Relaxed structures: InOBr on PtSe2

In the stack, the two sheets are strained by up to about 3% to share a cell.

The stack (Br24In24O24Pt15Se30), relaxed in r2SCAN+rVV10:
117
Lattice="10.9822 0 0 1.8268 16.1099 0 0 0 25.997" pbc="T T F"
Se 3.657 2.138 7.001
Se 7.321 2.137 6.999
Se 10.983 2.138 7.002
Se 1.828 5.359 7.002
Se 5.489 5.359 7
Se 9.152 5.36 7.001
Se 3.658 8.582 7.001
Se 7.319 8.584 7
Se 10.98 8.582 7.003
Se 1.83 11.803 7.001
Se 5.488 11.806 7.001
Se 9.149 11.804 7.001
Se 3.657 15.027 7.001
Se 7.316 15.025 6.999
Se 10.981 15.024 7
Pt 0 0 8.328
Pt 3.66 0.001 8.328
Pt 7.321 -0.001 8.321
Pt 1.829 3.223 8.331
Pt 5.49 3.222 8.322
Pt 9.152 3.222 8.325
Pt 3.659 6.444 8.327
Pt 7.321 6.446 8.322
Pt 10.981 6.444 8.331
Pt 1.829 9.666 8.329
Pt 5.488 9.669 8.324
Pt 9.149 9.667 8.328
Pt 3.658 12.89 8.328
Pt 7.317 12.889 8.327
Pt 10.98 12.887 8.326
Se 5.497 1.082 9.645
Se 9.144 1.083 9.645
Se 7.317 4.308 9.635
Se 5.491 7.534 9.64
Se 9.152 13.968 9.645
Se 1.83 1.088 9.66
Se 3.665 4.307 9.653
Se 10.98 4.307 9.659
Se 1.83 7.528 9.658
Se 9.148 7.529 9.654
Se 10.98 10.746 9.654
Se 3.66 10.755 9.652
Se 7.318 10.753 9.651
Se 1.824 13.973 9.654
Se 5.489 13.978 9.655
Br 4.573 1.518 13.09
Br 10.079 1.514 13.092
Br 2.136 4.198 13.084
Br 7.636 4.195 13.101
Br 5.188 6.876 13.096
Br 10.684 6.881 13.082
Br 2.747 9.565 13.086
Br 8.244 9.564 13.083
Br 5.801 12.25 13.081
Br 11.289 12.258 13.085
Br 3.361 14.938 13.082
Br 8.844 14.947 13.09
In 0.31 0.17 15.047
In 5.801 0.169 15.048
In 3.359 2.854 15.046
In 8.851 2.854 15.05
In 0.918 5.539 15.045
In 3.967 8.223 15.049
In 9.46 8.224 15.045
In 1.527 10.909 15.046
In 7.018 10.909 15.046
In 4.577 13.594 15.045
In 10.069 13.594 15.047
In 6.409 5.539 15.051
O 1.835 1.512 15.711
O 7.326 1.512 15.711
O 4.884 4.197 15.711
O 10.376 4.198 15.712
O 2.443 6.882 15.711
O 7.935 6.883 15.71
O 5.494 9.567 15.709
O 10.985 9.567 15.71
O 3.053 12.252 15.709
O 8.544 12.252 15.709
O 6.102 14.937 15.71
O 11.594 14.937 15.71
O 4.581 1.512 16.377
O 10.071 1.513 16.378
O 2.139 4.197 16.376
O 7.629 4.198 16.38
O 5.188 6.883 16.378
O 10.679 6.883 16.375
O 2.748 9.568 16.376
O 8.238 9.568 16.376
O 5.798 12.253 16.375
O 11.289 12.252 16.376
O 3.357 14.937 16.375
O 8.849 14.936 16.377
In 3.056 0.169 17.041
In 8.547 0.168 17.041
In 0.615 2.853 17.041
In 6.105 2.853 17.041
In 3.665 5.537 17.041
In 9.156 5.538 17.041
In 1.223 8.222 17.041
In 6.715 8.223 17.041
In 4.274 10.908 17.041
In 9.764 10.908 17.041
In 1.832 13.593 17.041
In 7.323 13.593 17.041
Br 1.836 1.513 18.997
Br 7.327 1.513 18.998
Br 4.886 4.198 18.998
Br 10.377 4.198 18.998
Br 2.445 6.883 18.997
Br 7.936 6.883 18.998
Br 5.495 9.568 18.997
Br 10.986 9.568 18.997
Br 3.054 12.253 18.997
Br 8.545 12.253 18.997
Br 6.104 14.938 18.997
Br 11.595 14.937 18.997
